Relaxed surfaces of Li17Zr9N18 (P3m1)

Miller indices refer to the conventional cell with roughly a = 9.8 Å, c = 5.4 Å. A slab's termination, or an adsorbate's site, needn't be the most stable one. Unless it was free, the lattice is the bulk crystal's, which may come from another functional.

A (0001) slab (34 Li, 36 N and 18 Zr atoms), relaxed in r2SCAN with the first 53 atoms held:
88
Lattice="9.8382 0 0 -4.9191 8.5201 0 0 0 24.7259" pbc="T T F"
Li -1.662 4.72 6.332
Li 1.662 4.72 6.332
Li 0 7.599 6.332
Li 0 1.855 6.395
Li 3.253 1.878 6.386
Li 6.585 1.878 6.386
Li 4.919 4.764 6.386
Li -3.313 7.593 6.395
Li 3.313 7.593 6.395
N 3.277 0.009 7.238
N 6.561 0.009 7.238
N 1.646 2.834 7.238
N 8.192 2.834 7.238
N 0 5.68 7.181
N 3.288 5.677 7.238
N 6.55 5.677 7.238
N 0 0 7.303
N 4.919 2.84 7.254
Zr 0 3.785 8.402
Zr -1.641 6.628 8.402
Zr 1.641 6.628 8.402
Zr 1.618 0.934 8.543
Zr 4.919 0.943 8.45
Zr 8.22 0.934 8.543
Zr 3.276 3.789 8.45
Zr 6.562 3.789 8.45
Zr 4.919 6.651 8.543
N 0 1.974 9.631
N -1.639 4.734 9.631
N 1.639 4.734 9.631
N -3.21 7.533 9.631
N 3.21 7.533 9.631
N 0 7.573 9.631
N 3.279 1.893 9.681
N 6.559 1.893 9.681
N 4.919 4.734 9.681
Li -1.602 2.875 10.543
Li 1.602 2.875 10.543
Li -3.23 5.695 10.543
Li 0 5.68 10.478
Li 3.23 5.695 10.543
Li -1.628 8.47 10.543
Li 1.628 8.47 10.543
Li 4.919 2.84 10.559
Li 0 1.644 11.667
Li -3.495 7.698 11.667
Li 3.495 7.698 11.667
Li 3.25 1.876 11.791
Li 6.588 1.876 11.791
Li -1.645 4.731 11.759
Li 1.645 4.731 11.759
Li 4.919 4.768 11.791
Li 0 7.579 11.759
N 3.282 0.016 12.641
N 6.557 0.016 12.641
N 1.654 2.834 12.641
N 8.184 2.834 12.641
N 0 5.68 12.575
N 3.292 5.67 12.641
N 6.546 5.67 12.641
N 4.919 2.84 12.666
N 0 0 12.815
Zr 0 3.762 13.787
Zr -1.661 6.639 13.787
Zr 1.661 6.639 13.787
Zr 4.919 0.941 13.866
Zr 3.274 3.79 13.866
Zr 6.564 3.79 13.866
Zr 1.606 0.927 13.98
Zr 8.232 0.927 13.98
Zr 4.919 6.666 13.98
N 0 1.999 15.025
N -1.637 4.735 15.04
N 1.637 4.735 15.04
N -3.188 7.521 15.025
N 3.188 7.521 15.025
N 0 7.57 15.04
N 3.28 1.894 15.101
N 6.558 1.894 15.101
N 4.919 4.733 15.101
Li 0 5.68 15.876
Li 4.919 2.84 15.965
Li -1.604 2.886 15.959
Li 1.604 2.886 15.959
Li -3.222 5.688 15.959
Li 3.222 5.688 15.959
Li -1.618 8.466 15.959
Li 1.618 8.466 15.959

A (0001) slab with F added as an adsorbate (1 F, 34 Li, 36 N and 18 Zr atoms), relaxed in r2SCAN with the first 52 atoms held:
89
Lattice="9.8382 0 0 -4.9191 8.5201 0 0 0 24.7259" pbc="T T F"
Li 4.919 2.84 6.254
Li -1.605 2.882 6.261
Li 1.605 2.882 6.261
Li -3.226 5.689 6.261
Li 0 5.68 6.34
Li 3.226 5.689 6.261
Li -1.62 8.469 6.261
Li 1.62 8.469 6.261
N 3.28 1.894 7.121
N 6.558 1.894 7.121
N 4.919 4.732 7.121
N 0 1.996 7.195
N -1.639 4.734 7.178
N 1.639 4.734 7.178
N -3.19 7.522 7.195
N 3.19 7.522 7.195
N 0 7.573 7.178
Zr 1.606 0.927 8.246
Zr 8.233 0.927 8.246
Zr 4.919 6.666 8.246
Zr 4.919 0.941 8.355
Zr 0 3.762 8.429
Zr 3.274 3.79 8.355
Zr 6.564 3.79 8.355
Zr -1.661 6.639 8.429
Zr 1.661 6.639 8.429
N 0 0 9.42
N 3.277 0.013 9.576
N 6.561 0.013 9.576
N 1.65 2.831 9.576
N 4.919 2.84 9.557
N 8.188 2.831 9.576
N 0 5.68 9.632
N 3.292 5.676 9.576
N 6.546 5.676 9.576
Li 3.25 1.876 10.434
Li 6.588 1.876 10.434
Li 4.919 4.768 10.434
Li -1.645 4.731 10.467
Li 1.645 4.731 10.467
Li 0 7.579 10.467
Li 0 1.644 10.559
Li -3.495 7.698 10.559
Li 3.495 7.698 10.559
Li 4.919 2.84 11.667
Li -1.602 2.875 11.683
Li 1.602 2.875 11.683
Li -3.23 5.695 11.683
Li 0 5.68 11.748
Li 3.23 5.695 11.683
Li -1.628 8.47 11.683
Li 1.628 8.47 11.683
N 3.273 1.891 12.54
N 6.565 1.891 12.54
N 4.919 4.743 12.54
N 0 1.979 12.607
N -1.628 4.735 12.588
N 1.628 4.735 12.588
N -3.212 7.544 12.592
N 3.212 7.544 12.592
N 0 7.571 12.575
Zr 4.919 6.67 13.641
Zr 1.62 0.93 13.728
Zr 8.219 0.93 13.728
Zr 4.919 0.95 13.755
Zr 0 3.791 13.818
Zr 3.291 3.807 13.816
Zr 6.547 3.807 13.816
Zr -1.656 6.642 13.86
Zr 1.656 6.642 13.86
N 0 0.014 14.871
N -3.275 5.672 14.935
N 3.275 5.672 14.935
N 3.299 0.025 14.974
N 6.539 0.025 14.974
N 1.652 2.839 15.003
N 4.919 2.815 14.952
N 8.186 2.839 15.003
N 0 5.691 15.056
Li 0 1.864 15.859
Li 3.272 1.875 15.86
Li 6.566 1.875 15.86
Li -1.654 4.723 15.916
Li 1.654 4.723 15.916
Li 0 7.624 15.911
Li 4.919 5.164 16.101
Li -3.602 7.419 16.079
Li 3.602 7.419 16.079
F 4.919 6.691 17.202

A (0001) slab with F added as an adsorbate (1 F, 34 Li, 36 N and 18 Zr atoms), relaxed in r2SCAN with the first 53 atoms held:
89
Lattice="9.8382 0 0 -4.9191 8.5201 0 0 0 24.7259" pbc="T T F"
Li -1.662 4.72 6.332
Li 1.662 4.72 6.332
Li 0 7.599 6.332
Li 0 1.855 6.395
Li 3.253 1.878 6.386
Li 6.585 1.878 6.386
Li 4.919 4.764 6.386
Li -3.313 7.593 6.395
Li 3.313 7.593 6.395
N 3.277 0.009 7.238
N 6.561 0.009 7.238
N 1.646 2.834 7.238
N 8.192 2.834 7.238
N 0 5.68 7.181
N 3.288 5.677 7.238
N 6.55 5.677 7.238
N 0 0 7.303
N 4.919 2.84 7.254
Zr 0 3.785 8.402
Zr -1.641 6.628 8.402
Zr 1.641 6.628 8.402
Zr 1.618 0.934 8.543
Zr 4.919 0.943 8.45
Zr 8.22 0.934 8.543
Zr 3.276 3.789 8.45
Zr 6.562 3.789 8.45
Zr 4.919 6.651 8.543
N 0 1.974 9.631
N -1.639 4.734 9.631
N 1.639 4.734 9.631
N -3.21 7.533 9.631
N 3.21 7.533 9.631
N 0 7.573 9.631
N 3.279 1.893 9.681
N 6.559 1.893 9.681
N 4.919 4.734 9.681
Li -1.602 2.875 10.543
Li 1.602 2.875 10.543
Li -3.23 5.695 10.543
Li 0 5.68 10.478
Li 3.23 5.695 10.543
Li -1.628 8.47 10.543
Li 1.628 8.47 10.543
Li 4.919 2.84 10.559
Li 0 1.644 11.667
Li -3.495 7.698 11.667
Li 3.495 7.698 11.667
Li 3.25 1.876 11.791
Li 6.588 1.876 11.791
Li -1.645 4.731 11.759
Li 1.645 4.731 11.759
Li 4.919 4.768 11.791
Li 0 7.579 11.759
N 3.28 0.021 12.629
N 6.568 0.021 12.64
N 1.651 2.834 12.63
N 8.185 2.822 12.64
N 0.002 5.679 12.56
N 3.29 5.673 12.629
N 6.54 5.669 12.629
N 4.916 2.842 12.652
N 9.834 0.003 12.822
Zr -1.662 6.64 13.741
Zr -0.005 3.778 13.82
Zr 1.645 6.636 13.82
Zr 4.904 0.937 13.903
Zr 3.273 3.79 13.85
Zr 6.56 3.804 13.903
Zr 1.62 0.92 14.011
Zr 8.231 0.928 13.969
Zr 4.932 6.657 14.011
N 0.004 2.003 15.035
N -1.634 4.722 14.97
N 1.646 4.73 15.026
N -3.184 7.519 14.974
N 3.187 7.515 15.035
N 0.013 7.575 14.97
N 3.28 1.928 15.078
N 6.551 1.898 15.11
N 4.89 4.716 15.078
Li -1.602 2.878 15.981
Li 1.612 2.897 15.978
Li 4.901 2.851 15.987
Li 3.217 5.675 15.978
Li 1.626 8.469 15.981
Li -0.262 5.832 16.119
Li -2.894 5.872 16.21
Li -1.614 8.091 16.21
F -1.539 6.57 17.287

A (0001) slab (34 Li, 36 N and 18 Zr atoms), relaxed in r2SCAN with the first 52 atoms held:
88
Lattice="9.8382 0 0 -4.9191 8.5201 0 0 0 24.7259" pbc="T T F"
Li 4.919 2.84 6.254
Li -1.605 2.882 6.261
Li 1.605 2.882 6.261
Li -3.226 5.689 6.261
Li 0 5.68 6.34
Li 3.226 5.689 6.261
Li -1.62 8.469 6.261
Li 1.62 8.469 6.261
N 3.28 1.894 7.121
N 6.558 1.894 7.121
N 4.919 4.732 7.121
N 0 1.996 7.195
N -1.639 4.734 7.178
N 1.639 4.734 7.178
N -3.19 7.522 7.195
N 3.19 7.522 7.195
N 0 7.573 7.178
Zr 1.606 0.927 8.246
Zr 8.233 0.927 8.246
Zr 4.919 6.666 8.246
Zr 4.919 0.941 8.355
Zr 0 3.762 8.429
Zr 3.274 3.79 8.355
Zr 6.564 3.79 8.355
Zr -1.661 6.639 8.429
Zr 1.661 6.639 8.429
N 0 0 9.42
N 3.277 0.013 9.576
N 6.561 0.013 9.576
N 1.65 2.831 9.576
N 4.919 2.84 9.557
N 8.188 2.831 9.576
N 0 5.68 9.632
N 3.292 5.676 9.576
N 6.546 5.676 9.576
Li 3.25 1.876 10.434
Li 6.588 1.876 10.434
Li 4.919 4.768 10.434
Li -1.645 4.731 10.467
Li 1.645 4.731 10.467
Li 0 7.579 10.467
Li 0 1.644 10.559
Li -3.495 7.698 10.559
Li 3.495 7.698 10.559
Li 4.919 2.84 11.667
Li -1.602 2.875 11.683
Li 1.602 2.875 11.683
Li -3.23 5.695 11.683
Li 0 5.68 11.748
Li 3.23 5.695 11.683
Li -1.628 8.47 11.683
Li 1.628 8.47 11.683
N 3.272 1.889 12.556
N 6.566 1.889 12.556
N 0 1.962 12.608
N -1.636 4.735 12.59
N 1.636 4.735 12.59
N 4.919 4.743 12.555
N -3.22 7.54 12.608
N 3.22 7.54 12.608
N 0 7.57 12.59
Zr 1.617 0.934 13.694
Zr 8.221 0.934 13.694
Zr 4.919 6.655 13.692
Zr 4.919 0.943 13.78
Zr 0 3.785 13.825
Zr 3.275 3.791 13.781
Zr 6.563 3.791 13.781
Zr -1.641 6.629 13.826
Zr 1.641 6.629 13.826
N 0 0.001 14.941
N 3.281 0.008 14.994
N 6.557 0.008 14.994
N 1.646 2.839 14.994
N 4.919 2.842 14.974
N 8.192 2.839 14.994
N 0 5.681 15.046
N 3.284 5.677 14.994
N 6.554 5.677 14.994
Li 0 1.861 15.84
Li 3.255 1.88 15.844
Li 6.583 1.88 15.844
Li 4.919 4.761 15.844
Li -3.309 7.591 15.84
Li 3.309 7.591 15.84
Li -1.66 4.723 15.897
Li 1.66 4.723 15.897
Li 0 7.598 15.897
